Relaxed structures from a DFT study of the intrinsic stacking fault on (111) in a random zinc-blende Cd0.5Zn0.5Te alloy

They can include metastable forms and reference structures, such as a clean host or a free molecule. Learned potentials proposed many of the starting structures, and made any amorphous part.

The alloy (36 Cd, 72 Te and 36 Zn atoms), relaxed in r2SCAN:
144
Lattice="13.4346 -7.7565 0 0 15.5129 0 2.2391 1.2927 21.9628" pbc="T T T"
Cd 2.259 1.283 0.375
Cd 11.117 1.283 0.398
Zn 4.543 5.1 0.429
Cd 13.445 5.202 0.411
Cd 2.314 9.065 0.414
Cd 13.396 -2.68 0.507
Zn 4.558 -2.552 0.47
Zn 8.915 -2.587 0.485
Zn 6.744 1.228 0.45
Zn 8.987 5.165 0.477
Zn 11.146 9.033 0.502
Cd 6.775 9.077 0.52
Te 6.717 1.109 3.12
Te 4.475 5.157 3.07
Te 9.109 5.209 3.132
Te 8.975 -2.611 3.162
Te 11.247 1.103 3.213
Te 2.056 1.35 3.191
Te 13.319 5.216 3.233
Te 11.154 9.058 3.186
Te 2.376 9.156 3.225
Te 4.568 12.902 3.153
Te 13.304 -2.678 3.331
Te 6.774 9.229 3.333
Zn 6.776 -1.4 4.047
Cd 6.761 6.496 4.033
Zn 13.319 -5.21 4.135
Zn 11.128 -1.375 4.127
Cd 4.45 2.527 4.093
Cd 8.984 2.531 4.083
Cd 2.21 6.482 4.123
Zn 11.203 6.55 4.114
Zn 4.527 10.41 4.12
Zn 9.028 10.403 4.116
Cd 2.246 14.218 4.143
Cd 13.442 2.569 4.222
Te 6.839 -1.446 6.727
Te 13.406 -5.245 6.806
Te 11.097 -1.243 6.8
Te 6.718 6.446 6.849
Te 11.304 6.574 6.801
Te 4.366 10.285 6.777
Te 9.108 10.408 6.799
Te 4.33 2.51 6.923
Te 9.086 2.532 6.908
Te 2.173 6.605 6.942
Te 2.14 14.264 6.971
Te 13.423 2.6 7.051
Zn 9.025 -2.609 7.746
Cd 6.723 1.202 7.71
Cd 13.353 -2.601 7.835
Zn 11.227 1.234 7.779
Zn 2.119 1.285 7.767
Cd 9.046 5.207 7.798
Zn 13.391 5.197 7.756
Zn 2.228 9.098 7.828
Cd 6.756 9.115 7.772
Zn 11.228 9.085 7.752
Cd 4.485 12.909 7.782
Cd 4.422 5.187 7.881
Te 9.093 -2.664 10.443
Te 11.201 1.094 10.441
Te 2.044 1.408 10.429
Te 13.347 5.154 10.407
Te 11.169 9.218 10.44
Te 6.656 1.239 10.522
Te 2.407 9.002 10.498
Te 8.838 5.253 10.608
Te 6.774 9.1 10.625
Te 4.486 12.796 10.599
Te 13.447 -2.565 10.676
Te 4.471 5.367 10.701
Zn 13.346 -5.12 11.447
Cd 8.977 2.549 11.424
Cd 13.47 2.504 11.381
Cd 4.389 2.639 11.414
Zn 8.973 10.375 11.439
Cd 2.19 14.258 11.386
Cd 6.804 -1.389 11.505
Zn 11.2 -1.365 11.463
Zn 2.2 6.522 11.469
Zn 6.716 6.574 11.485
Cd 11.168 6.589 11.474
Zn 4.543 10.294 11.463
Te 13.278 -5.215 14.123
Te 6.874 6.54 14.129
Te 2.088 6.56 14.124
Te 4.599 10.44 14.117
Te 8.958 10.371 14.134
Te 11.155 -1.327 14.151
Te 8.988 2.436 14.24
Te 13.451 2.471 14.204
Te 4.448 2.6 14.218
Te 2.111 14.328 14.207
Te 6.848 -1.355 14.324
Te 11.212 6.587 14.295
Zn 11.142 -3.875 14.991
Cd 4.49 7.767 15.027
Zn 9.002 7.851 15.042
Zn 9.015 -0.052 15.141
Zn 13.316 -0.033 15.057
Cd 2.125 3.909 15.107
Zn 13.402 7.826 15.13
Zn 6.782 11.621 15.078
Cd 2.261 11.67 15.144
Cd 4.495 -0.032 15.21
Cd 6.759 3.9 15.153
Cd 11.214 3.888 15.169
Te 11.148 -3.888 17.649
Te 13.272 0.036 17.729
Te 8.969 7.726 17.695
Te 6.583 11.684 17.747
Te 8.942 0.166 17.797
Te 4.434 7.571 17.834
Te 13.582 7.714 17.788
Te 2.309 3.808 17.938
Te 4.502 0.038 18.039
Te 6.646 3.803 17.981
Te 11.343 3.835 17.986
Te 2.291 11.778 17.973
Cd 8.909 -2.515 18.702
Cd 2.185 9.041 18.69
Cd 6.687 9.027 18.714
Cd 11.255 9.017 18.73
Cd 13.398 -2.599 18.76
Zn 2.247 1.282 18.773
Zn 6.732 1.281 18.814
Zn 11.16 1.29 18.762
Zn 4.478 5.095 18.787
Zn 13.486 5.217 18.759
Zn 4.511 13.007 18.785
Cd 8.986 5.138 18.857
Te 15.54 -6.36 21.421
Te 11.085 1.183 21.437
Te 4.589 5.238 21.431
Te 13.345 5.231 21.412
Te 4.641 13.025 21.444
Te 8.966 -2.49 21.539
Te 6.837 1.236 21.486
Te 6.811 8.898 21.526
Te 2.241 9.017 21.5
Te 13.264 -2.67 21.588
Te 11.286 8.972 21.567
Te 9.018 5.119 21.694

The alloy (36 Cd, 72 Te and 36 Zn atoms), relaxed in r2SCAN:
144
Lattice="13.4346 -7.7565 0 0 15.5129 0 -2.2391 1.2927 21.9604" pbc="T T T"
Zn 4.563 -2.556 0.437
Zn 6.751 1.226 0.42
Cd 2.256 1.289 0.431
Cd 11.091 1.289 0.381
Zn 4.552 5.105 0.431
Cd 0 12.975 0.42
Zn 8.899 -2.586 0.519
Cd -0.047 5.081 0.501
Zn 8.969 5.157 0.476
Zn 11.137 9.033 0.506
Cd 2.33 9.079 0.458
Cd 6.761 9.065 0.484
Te 4.587 -2.616 3.112
Te 6.741 1.114 3.082
Te 4.504 5.171 3.072
Te 9.073 5.188 3.134
Te 8.943 -2.602 3.206
Te 11.192 1.122 3.194
Te 11.131 9.057 3.189
Te -0.135 13.01 3.242
Te 2.061 1.364 3.254
Te -0.153 5.085 3.324
Te 2.411 9.178 3.274
Te 6.758 9.206 3.292
Zn 8.984 -5.129 4.099
Zn 6.735 -1.359 4.066
Zn 11.115 -1.349 4.121
Cd 4.501 2.533 4.066
Zn -0.151 2.558 4.149
Cd 2.207 6.471 4.075
Cd 6.77 6.507 4.114
Zn 11.141 6.544 4.112
Cd -0.02 10.332 4.123
Cd 2.276 14.192 4.112
Cd 8.956 2.534 4.169
Zn 4.582 10.444 4.153
Te 6.635 -1.243 6.756
Te 11.118 -1.164 6.787
Te -0.158 2.497 6.814
Te 11.074 6.518 6.799
Te 8.955 10.298 6.779
Te 4.629 10.417 6.83
Te 4.631 2.524 6.89
Te 2.255 6.447 6.885
Te 6.837 6.566 6.947
Te -0.118 10.259 6.933
Te 2.371 14.054 6.928
Te 8.943 2.597 7.008
Cd 2.24 1.245 7.701
Zn 11.084 9.029 7.715
Zn 4.601 -2.613 7.799
Cd 8.9 -2.577 7.815
Zn 6.765 1.222 7.769
Zn 11.147 1.29 7.816
Cd -0.089 5.178 7.806
Cd 4.561 5.173 7.841
Zn 8.958 5.186 7.755
Cd 2.304 9.103 7.836
Zn 6.775 9.118 7.752
Cd -0.07 12.935 7.791
Te 6.728 1.088 10.433
Te 8.911 5.14 10.405
Te 11.011 9.149 10.385
Te 6.704 9.226 10.444
Te 4.641 -2.664 10.482
Te 11.348 1.213 10.489
Te 2.172 1.264 10.516
Te 4.365 5.245 10.643
Te -0.015 5.362 10.643
Te -0.009 12.798 10.611
Te 8.982 -2.566 10.656
Te 2.306 9.096 10.672
Zn 8.888 -5.123 11.428
Cd 4.505 2.536 11.432
Cd 8.996 2.49 11.384
Cd -0.104 2.649 11.403
Cd 11.155 6.515 11.417
Cd 6.72 6.582 11.448
Zn 6.748 -1.362 11.478
Zn 11.164 -1.255 11.471
Zn 2.224 6.556 11.488
Zn 0.046 10.285 11.452
Zn 4.514 10.373 11.467
Cd 2.322 14.137 11.473
Te 11.051 -1.206 14.124
Te 2.385 6.531 14.132
Te 8.812 10.298 14.11
Te 0.115 10.436 14.112
Te 6.69 -1.326 14.161
Te 4.513 2.43 14.245
Te 8.974 2.467 14.205
Te -0.038 2.6 14.207
Te 11.068 6.575 14.227
Te 4.485 10.37 14.151
Te 2.371 -1.354 14.302
Te 6.74 6.586 14.278
Cd 0.009 7.768 15.035
Zn 4.524 7.841 15.031
Zn 6.678 11.635 14.988
Cd 11.083 -3.85 15.123
Zn 4.536 -0.06 15.136
Zn 8.851 -0.035 15.065
Cd 2.275 3.89 15.148
Cd 11.217 3.91 15.147
Zn 8.92 7.831 15.133
Zn 2.298 11.625 15.069
Cd 6.739 3.892 15.164
Cd 0.027 15.483 15.209
Te 6.682 11.621 17.646
Te 8.809 0.036 17.737
Te 4.492 7.725 17.685
Te 2.104 11.689 17.739
Te 4.46 0.164 17.791
Te -0.05 7.567 17.842
Te 9.108 7.719 17.791
Te 11.266 -3.945 17.951
Te 0.024 0.038 18.039
Te 2.165 3.801 17.976
Te 6.869 3.832 17.981
Te 11.246 4.021 17.976
Cd 4.439 -2.518 18.686
Zn 6.684 1.281 18.745
Cd 11.149 1.291 18.721
Cd 2.207 9.028 18.696
Cd 6.777 9.013 18.727
Zn 11.208 -6.471 18.781
Cd 8.918 -2.596 18.775
Zn 2.25 1.283 18.816
Zn 0.004 5.093 18.803
Cd 4.509 5.135 18.836
Zn 9.007 5.221 18.758
Zn 0.029 13.006 18.787
Te 11.065 -6.345 21.431
Te 6.601 1.168 21.418
Te 0.111 5.236 21.449
Te 8.861 5.24 21.411
Te 0.151 13.029 21.447
Te 4.492 -2.495 21.522
Te 2.347 1.244 21.486
Te 11.201 1.28 21.532
Te 2.315 8.896 21.508
Te 8.77 -2.665 21.602
Te 6.805 8.963 21.563
Te 4.534 5.116 21.671

The alloy (36 Cd, 72 Te and 36 Zn atoms), relaxed in r2SCAN:
144
Lattice="13.4346 -7.7565 0 0 15.5129 0 0 -2.5855 21.9649" pbc="T T T"
Zn 6.753 1.225 0.427
Cd 2.253 1.282 0.398
Cd 11.102 1.274 0.432
Zn 4.553 5.114 0.422
Zn 8.973 5.16 0.448
Cd 0.004 12.962 0.381
Zn 11.144 -6.484 0.525
Cd 13.386 -2.67 0.468
Zn 4.558 -2.555 0.483
Zn 8.919 -2.587 0.504
Cd 2.32 9.071 0.467
Cd 6.774 9.06 0.466
Te 6.74 1.114 3.09
Te 4.504 5.187 3.063
Te 9.083 5.205 3.101
Te 11.146 -6.458 3.215
Te 4.576 -2.616 3.17
Te 8.981 -2.609 3.185
Te 2.047 1.356 3.216
Te 13.304 5.234 3.199
Te 13.286 -2.659 3.287
Te 11.211 1.097 3.251
Te 2.387 9.16 3.284
Te 6.777 9.194 3.273
Zn 6.782 -1.378 4.045
Cd 4.472 2.538 4.012
Zn 13.307 -5.167 4.132
Zn 8.988 -5.125 4.1
Cd 2.234 -1.305 4.135
Cd 8.963 2.56 4.124
Cd 2.202 6.452 4.1
Cd 6.783 6.499 4.105
Zn 11.167 6.521 4.093
Zn 4.584 10.395 4.127
Zn 11.139 -1.382 4.19
Cd 13.415 2.595 4.178
Te 6.859 -1.35 6.724
Te 8.894 -5.111 6.78
Te 13.358 -5.049 6.796
Te 4.496 2.575 6.83
Te 11.165 6.409 6.779
Te 4.61 10.213 6.79
Te 11.175 -1.286 6.882
Te 2.128 6.382 6.916
Te 6.855 6.516 6.938
Te 2.096 -1.373 6.956
Te 13.32 2.636 6.999
Te 9.064 2.696 6.953
Cd 4.53 -2.634 7.705
Zn 8.991 -2.621 7.705
Cd 11.145 -6.47 7.828
Zn 13.369 -2.577 7.778
Cd 2.172 1.333 7.825
Cd 6.784 1.268 7.789
Zn 11.163 1.271 7.758
Zn 9.013 5.23 7.812
Zn 13.298 5.179 7.776
Cd 2.238 9.051 7.803
Zn 6.812 9.052 7.76
Cd 4.516 5.198 7.866
Te 8.954 -2.769 10.381
Te 11.126 1.237 10.409
Te 13.235 5.286 10.439
Te 4.432 -2.622 10.515
Te 0.141 5.103 10.462
Te 8.947 5.342 10.489
Te 6.865 8.981 10.457
Te 6.589 1.357 10.601
Te 2.251 8.921 10.621
Te 11.213 -6.44 10.666
Te 2.222 1.497 10.659
Te 4.535 5.21 10.693
Zn 8.97 -5.22 11.446
Cd 11.221 -1.406 11.387
Cd 6.753 -1.334 11.439
Cd 2.153 -1.226 11.391
Cd 13.384 2.619 11.389
Zn 13.395 -5.116 11.466
Zn 4.467 2.67 11.498
Cd 8.936 2.682 11.45
Zn 2.274 6.406 11.455
Zn 6.744 6.506 11.459
Zn 11.119 6.526 11.474
Cd 4.572 10.262 11.503
Te 8.923 -5.196 14.141
Te 13.288 -5.078 14.12
Te 4.632 2.647 14.138
Te 11.045 6.428 14.143
Te 6.719 6.498 14.148
Te 2.349 6.557 14.115
Te 6.755 -1.448 14.248
Te 11.212 -1.415 14.206
Te 2.21 -1.28 14.2
Te 13.304 2.694 14.21
Te 8.973 2.705 14.28
Te 4.609 10.285 14.324
Cd 2.251 3.887 15.031
Zn 6.764 3.969 15.035
Zn 8.904 7.771 14.991
Cd 13.334 -7.723 15.115
Zn 6.78 -3.936 15.144
Zn 11.084 -3.916 15.064
Zn 11.159 3.945 15.129
Zn 4.533 7.746 15.072
Cd 0.018 7.792 15.146
Cd 4.516 0.006 15.156
Cd 8.98 0.013 15.168
Cd 2.254 11.606 15.211
Te 8.907 7.758 17.649
Te 11.044 -3.843 17.736
Te 6.73 3.853 17.688
Te 4.344 7.814 17.743
Te 6.704 -3.71 17.801
Te 2.188 3.692 17.839
Te 11.346 3.833 17.788
Te 0.075 -0.065 17.944
Te 4.405 -0.08 17.983
Te 9.106 -0.045 17.983
Te 0.053 7.905 17.975
Te 2.262 11.674 18.043
Cd 13.384 -2.582 18.708
Cd 9.022 5.145 18.715
Cd 4.442 5.153 18.698
Cd 6.669 9.126 18.711
Cd 11.159 -6.479 18.765
Zn 4.49 -2.599 18.824
Zn 8.928 -2.592 18.757
Zn 2.245 1.218 18.8
Cd 6.746 1.262 18.837
Zn 11.245 1.335 18.763
Zn 2.273 9.129 18.793
Zn 0.006 12.922 18.774
Te 8.851 -2.705 21.431
Te 11.099 1.338 21.415
Te 2.355 1.358 21.444
Te 13.299 5.283 21.423
Te 6.729 -6.365 21.548
Te 4.593 -2.644 21.497
Te 4.552 5.025 21.508
Te 0.003 5.163 21.519
Te 2.404 9.142 21.455
Te 11.016 -6.557 21.592
Te 9.058 5.088 21.551
Te 6.772 1.237 21.672

The alloy (36 Cd, 72 Te and 36 Zn atoms), relaxed in r2SCAN:
144
Lattice="13.4346 -7.7565 0 0 15.5129 0 -2.2391 1.2927 21.9613" pbc="T T T"
Zn 6.758 1.219 0.436
Cd 2.259 1.287 0.368
Cd 11.11 1.274 0.382
Zn 4.542 5.115 0.432
Cd -0.001 12.963 0.414
Zn 8.92 -2.591 0.514
Zn 4.57 -2.54 0.454
Cd -0.04 5.076 0.515
Zn 8.978 5.15 0.484
Zn 11.136 9.015 0.537
Cd 2.331 9.078 0.457
Cd 6.768 9.064 0.467
Te 4.597 -2.579 3.133
Te 6.743 1.104 3.103
Te 4.472 5.19 3.075
Te 9.085 5.186 3.142
Te 8.986 -2.612 3.199
Te 11.221 1.098 3.196
Te 2.06 1.359 3.183
Te 11.127 9.031 3.226
Te -0.14 12.983 3.236
Te -0.134 5.067 3.339
Te 2.412 9.185 3.272
Te 6.76 9.209 3.273
Cd 4.478 2.534 4.016
Zn 8.978 -5.129 4.108
Zn 6.794 -1.381 4.076
Zn -0.13 2.529 4.131
Cd 8.979 2.524 4.131
Cd 2.187 6.495 4.121
Cd 6.765 6.504 4.068
Zn 4.587 10.461 4.106
Cd 2.25 14.21 4.086
Zn 11.151 -1.364 4.15
Zn 11.16 6.513 4.159
Cd -0.012 10.321 4.157
Te 6.88 -1.372 6.759
Te 11.205 -1.213 6.824
Te -0.075 2.441 6.783
Te 4.503 2.601 6.83
Te 11.148 6.425 6.849
Te 8.866 10.304 6.779
Te 4.601 10.505 6.76
Te 6.822 6.541 6.889
Te 2.099 6.595 6.936
Te 2.132 14.266 6.896
Te 9.082 2.488 6.957
Te -0.105 10.282 6.971
Cd 4.559 -0.066 7.742
Zn 8.998 -0.066 7.748
Cd 2.166 3.887 7.743
Zn 8.998 7.809 7.706
Zn -0.09 15.462 7.698
Zn 6.774 -3.859 7.766
Cd 11.135 -3.871 7.778
Cd 6.797 3.888 7.81
Zn 11.204 3.877 7.788
Cd 4.487 7.871 7.778
Cd 2.231 11.612 7.81
Zn -0.099 7.781 7.865
Te 8.921 -0.17 10.43
Te 0.052 0.024 10.357
Te 8.966 7.958 10.377
Te 11.339 3.83 10.454
Te 6.659 11.621 10.489
Te 11.026 -3.792 10.605
Te 4.639 -0.091 10.561
Te 6.782 3.939 10.61
Te 2.236 4.057 10.563
Te -0.08 7.734 10.561
Te 4.355 7.879 10.605
Te 2.257 11.486 10.623
Zn 8.854 -5.106 11.42
Zn 11.123 -1.269 11.421
Cd 9.049 2.477 11.418
Cd -0.052 2.639 11.402
Cd 11.186 6.511 11.383
Zn 2.188 6.569 11.432
Zn 0.028 10.281 11.416
Zn 6.766 -1.39 11.459
Cd 4.476 2.584 11.465
Cd 6.73 6.618 11.472
Zn 4.489 10.368 11.503
Cd 2.273 14.177 11.467
Te 11.045 -1.218 14.089
Te 2.38 6.54 14.092
Te 8.788 10.296 14.111
Te 0.11 10.448 14.087
Te 6.705 -1.344 14.157
Te 8.992 2.441 14.242
Te -0.027 2.596 14.21
Te 11.064 6.563 14.202
Te 4.474 10.377 14.188
Te 2.345 -1.337 14.302
Te 4.491 2.44 14.275
Te 6.728 6.585 14.302
Cd -0.001 7.772 15.001
Zn 4.509 7.841 15.044
Zn 6.672 11.633 15.022
Cd 11.077 -3.861 15.098
Zn 4.537 -0.067 15.118
Zn 8.86 -0.062 15.086
Zn 8.919 7.825 15.124
Zn 2.282 11.639 15.069
Cd 2.262 3.918 15.165
Cd 6.745 3.879 15.159
Cd 11.224 3.908 15.162
Cd 0.002 15.484 15.225
Te 4.481 7.715 17.695
Te 6.676 11.618 17.673
Te 2.096 11.696 17.74
Te 8.81 0.019 17.753
Te 4.464 0.157 17.779
Te -0.054 7.569 17.811
Te 9.108 7.71 17.782
Te 11.265 -3.95 17.933
Te 0.018 0.04 18.05
Te 2.163 3.808 17.987
Te 6.865 3.826 17.982
Te 11.25 4.022 17.988
Cd 4.43 -2.516 18.7
Zn 6.683 1.276 18.748
Cd 11.151 1.285 18.713
Cd 2.195 9.031 18.687
Cd 6.775 8.999 18.725
Cd 8.925 -2.612 18.791
Zn 2.258 1.281 18.8
Zn -0.005 5.101 18.788
Zn 9.003 5.213 18.758
Zn 11.196 9.043 18.78
Zn 0.031 13.01 18.802
Cd 4.511 5.129 18.859
Te 11.055 -6.356 21.429
Te 6.609 1.165 21.424
Te 0.109 5.245 21.431
Te 8.861 5.226 21.411
Te 4.497 -2.488 21.535
Te 2.363 1.244 21.472
Te 11.214 1.267 21.524
Te 2.315 8.9 21.498
Te 0.162 13.032 21.461
Te 8.785 -2.685 21.617
Te 6.812 8.952 21.564
Te 4.532 5.114 21.696

The alloy (36 Cd, 72 Te and 36 Zn atoms), relaxed in r2SCAN:
144
Lattice="13.4346 -7.7565 0 0 15.5129 0 0 -2.5855 21.9632" pbc="T T T"
Zn 6.755 1.221 0.43
Cd 2.258 1.288 0.355
Cd 11.11 1.28 0.391
Zn 4.547 5.121 0.417
Cd -0.001 12.965 0.429
Zn 11.142 -6.49 0.518
Cd 13.396 -2.68 0.508
Zn 8.915 -2.59 0.53
Zn 4.562 -2.537 0.475
Zn 8.981 5.16 0.466
Cd 2.325 9.082 0.467
Cd 6.766 9.07 0.461
Te 6.739 1.102 3.096
Te 4.491 5.195 3.057
Te 9.1 5.196 3.121
Te 11.147 -6.476 3.205
Te 4.583 -2.581 3.159
Te 8.977 -2.623 3.216
Te 11.217 1.094 3.205
Te 2.071 1.355 3.169
Te 13.304 -2.693 3.332
Te 13.302 5.228 3.251
Te 2.399 9.174 3.286
Te 6.759 9.21 3.267
Cd 4.48 2.546 4
Zn 8.991 -5.156 4.1
Zn 13.327 -5.23 4.122
Zn 6.785 -1.377 4.092
Zn 11.149 -1.375 4.148
Cd 2.243 -1.288 4.129
Cd 8.969 2.539 4.103
Cd 2.202 6.47 4.113
Cd 6.784 6.505 4.055
Zn 11.167 6.531 4.145
Zn 4.579 10.447 4.115
Cd 13.411 2.566 4.178
Te 8.898 -5.264 6.77
Te 13.393 -5.316 6.775
Te 6.87 -1.349 6.776
Te 11.205 -1.224 6.818
Te 4.493 2.639 6.811
Te 11.142 6.463 6.836
Te 4.605 10.481 6.768
Te 2.102 -1.201 6.943
Te 9.057 2.536 6.927
Te 2.131 6.543 6.927
Te 6.844 6.531 6.875
Te 13.303 2.541 6.995
Zn 6.822 -3.879 7.679
Cd 11.157 -3.898 7.743
Cd 4.545 -0.011 7.749
Zn 9.013 -0.012 7.701
Zn 13.297 -7.769 7.776
Zn 13.375 0.003 7.79
Cd 6.772 3.9 7.847
Zn 11.165 3.937 7.761
Cd 4.51 7.833 7.777
Zn 8.989 7.768 7.796
Cd 2.229 11.63 7.765
Cd 2.17 3.861 7.854
Te 6.878 -3.962 10.363
Te 9.009 0.038 10.367
Te 11.179 4.074 10.42
Te 13.245 -7.673 10.464
Te 0.124 7.671 10.454
Te 8.892 7.748 10.509
Te 11.159 -4.037 10.567
Te 4.503 0.178 10.569
Te 4.486 7.616 10.601
Te 2.323 11.646 10.57
Te 2.17 3.84 10.698
Te 6.589 3.983 10.651
Zn 8.956 -5.25 11.434
Cd 11.227 -1.353 11.424
Cd 6.757 -1.324 11.394
Cd 2.167 -1.182 11.384
Cd 13.4 2.593 11.387
Cd 8.954 2.657 11.442
Zn 2.265 6.413 11.447
Zn 11.102 6.542 11.417
Zn 13.36 -5.197 11.455
Zn 4.446 2.665 11.49
Zn 6.714 6.493 11.498
Cd 4.608 10.289 11.495
Te 8.917 -5.217 14.138
Te 13.277 -5.122 14.117
Te 4.622 2.649 14.137
Te 11.03 6.422 14.106
Te 2.351 6.581 14.113
Te 6.746 -1.45 14.214
Te 11.216 -1.42 14.243
Te 2.201 -1.256 14.201
Te 13.296 2.677 14.21
Te 6.708 6.492 14.186
Te 8.965 2.68 14.277
Te 4.61 10.297 14.32
Cd 2.23 3.894 15.004
Zn 6.76 3.954 15.042
Zn 8.905 7.759 15.006
Cd 13.307 -7.752 15.141
Zn 6.785 -3.932 15.133
Zn 11.082 -3.938 15.058
Zn 11.148 3.939 15.108
Zn 4.531 7.762 15.09
Cd 4.518 0.01 15.156
Cd 8.967 -0.008 15.182
Cd 0.021 7.788 15.179
Cd 2.245 11.618 15.186
Te 11.045 -3.853 17.735
Te 6.729 3.84 17.694
Te 8.914 7.749 17.661
Te 6.709 -3.71 17.787
Te 2.184 3.692 17.815
Te 11.341 3.832 17.772
Te 4.341 7.821 17.756
Te 0.066 -0.075 17.961
Te 4.407 -0.079 17.98
Te 9.102 -0.052 17.996
Te 0.055 7.898 18.001
Te 2.259 11.672 18.025
Cd 13.385 -2.598 18.717
Cd 4.437 5.15 18.685
Cd 9.019 5.133 18.721
Cd 6.675 9.128 18.706
Cd 11.157 -6.478 18.788
Zn 4.491 -2.602 18.803
Zn 8.929 -2.602 18.76
Zn 2.242 1.222 18.782
Zn 11.244 1.34 18.757
Zn 2.271 9.138 18.806
Zn 0.004 12.906 18.774
Cd 6.746 1.255 18.857
Te 8.851 -2.712 21.434
Te 2.353 1.369 21.426
Te 11.104 1.352 21.411
Te 13.296 5.272 21.422
Te 6.731 -6.355 21.544
Te 4.6 -2.637 21.472
Te 4.549 5.03 21.497
Te 0.015 5.149 21.528
Te 2.399 9.159 21.469
Te 11.02 -6.553 21.615
Te 9.051 5.086 21.557
Te 6.774 1.239 21.691

The alloy (36 Cd, 72 Te and 36 Zn atoms), relaxed in r2SCAN:
144
Lattice="13.4346 -7.7565 0 0 15.5129 0 2.2391 1.2927 21.9609" pbc="T T T"
Zn 6.752 1.22 0.441
Cd 2.256 1.287 0.366
Cd 11.109 1.273 0.388
Zn 4.543 5.115 0.428
Cd 13.429 5.205 0.425
Cd 13.396 -2.681 0.492
Zn 8.914 -2.591 0.516
Zn 4.561 -2.538 0.471
Zn 8.979 5.153 0.481
Zn 11.136 9.018 0.52
Cd 2.324 9.078 0.462
Cd 6.764 9.068 0.468
Te 6.736 1.103 3.108
Te 4.483 5.19 3.069
Te 9.092 5.193 3.139
Te 8.98 -2.619 3.199
Te 11.225 1.098 3.201
Te 2.07 1.357 3.18
Te 13.294 5.225 3.247
Te 11.137 9.034 3.207
Te 4.591 12.931 3.155
Te 13.314 -2.685 3.315
Te 2.405 9.178 3.277
Te 6.766 9.216 3.274
Cd 4.477 2.543 4.031
Zn 13.313 -5.22 4.101
Zn 6.794 -1.381 4.092
Zn 11.153 -1.378 4.12
Cd 8.974 2.528 4.114
Cd 2.204 6.485 4.125
Cd 6.77 6.511 4.059
Zn 4.582 10.447 4.114
Zn 8.994 10.375 4.108
Cd 2.242 14.214 4.108
Cd 13.422 2.565 4.18
Zn 11.164 6.527 4.159
Te 13.357 -5.301 6.751
Te 6.884 -1.371 6.777
Te 11.204 -1.248 6.788
Te 4.484 2.623 6.845
Te 8.899 10.283 6.781
Te 4.598 10.472 6.768
Te 9.066 2.498 6.94
Te 6.815 6.548 6.878
Te 11.142 6.453 6.85
Te 2.127 6.573 6.941
Te 2.101 14.279 6.92
Te 13.319 2.523 6.996
Cd 4.546 -0.055 7.72
Zn 9.033 -0.058 7.72
Zn 8.978 7.794 7.746
Zn 13.32 7.755 7.723
Zn 6.795 11.622 7.713
Cd 11.154 -3.884 7.817
Zn 13.337 -0.016 7.796
Cd 2.134 3.876 7.798
Cd 6.789 3.903 7.812
Zn 11.18 3.906 7.758
Cd 2.236 11.614 7.804
Cd 4.496 7.85 7.853
Te 9.103 -0.101 10.397
Te 11.245 3.954 10.412
Te 8.839 7.87 10.435
Te 13.409 7.944 10.391
Te 6.734 11.488 10.41
Te 13.376 -0.169 10.468
Te 4.567 0.011 10.535
Te 2.05 3.951 10.632
Te 6.724 4.062 10.613
Te 2.394 11.551 10.614
Te 11.123 -3.897 10.656
Te 4.421 7.743 10.695
Cd 13.453 2.493 11.41
Cd 8.994 2.557 11.387
Cd 4.424 2.666 11.446
Zn 6.723 6.581 11.429
Cd 11.159 6.589 11.436
Zn 8.906 10.34 11.441
Cd 2.203 14.266 11.401
Zn 13.335 -5.136 11.481
Cd 6.824 -1.397 11.463
Zn 11.198 -1.352 11.465
Zn 2.15 6.479 11.453
Zn 4.575 10.302 11.451
Te 2.082 6.547 14.117
Te 6.887 6.545 14.087
Te 8.93 10.36 14.144
Te 4.627 10.467 14.112
Te 13.271 -5.224 14.156
Te 11.168 -1.328 14.158
Te 8.988 2.429 14.21
Te 13.45 2.457 14.236
Te 2.104 14.331 14.223
Te 6.852 -1.352 14.294
Te 4.455 2.617 14.25
Te 11.198 6.576 14.267
Zn 11.125 -3.883 14.988
Cd 4.497 7.775 14.986
Zn 8.998 7.844 15.046
Zn 9.017 -0.054 15.124
Zn 13.324 -0.044 15.086
Cd 2.118 3.908 15.132
Cd 6.778 3.915 15.145
Zn 13.384 7.81 15.137
Zn 6.787 11.639 15.106
Cd 2.269 11.666 15.141
Cd 4.5 -0.031 15.203
Cd 11.205 3.882 15.166
Te 11.141 -3.888 17.649
Te 8.967 7.721 17.694
Te 13.285 0.028 17.753
Te 8.942 0.171 17.78
Te 4.431 7.57 17.8
Te 13.577 7.707 17.792
Te 6.585 11.701 17.765
Te 4.503 0.038 18.037
Te 2.307 3.809 17.957
Te 6.654 3.809 17.972
Te 11.341 3.832 17.984
Te 2.296 11.778 17.975
Cd 8.916 -2.5 18.708
Cd 2.201 9.043 18.703
Cd 6.677 9.028 18.689
Cd 11.253 9.015 18.726
Cd 13.389 -2.609 18.779
Zn 2.245 1.278 18.774
Zn 6.732 1.286 18.802
Zn 11.161 1.284 18.754
Zn 4.486 5.102 18.778
Zn 13.486 5.21 18.759
Zn 4.506 13.013 18.805
Cd 8.99 5.137 18.863
Te 15.534 -6.362 21.424
Te 11.084 1.168 21.429
Te 4.594 5.243 21.422
Te 13.339 5.223 21.412
Te 8.967 -2.482 21.542
Te 6.837 1.243 21.473
Te 6.789 8.902 21.501
Te 2.255 9.026 21.514
Te 4.635 13.033 21.466
Te 13.256 -2.681 21.608
Te 11.285 8.957 21.561
Te 9.012 5.115 21.698
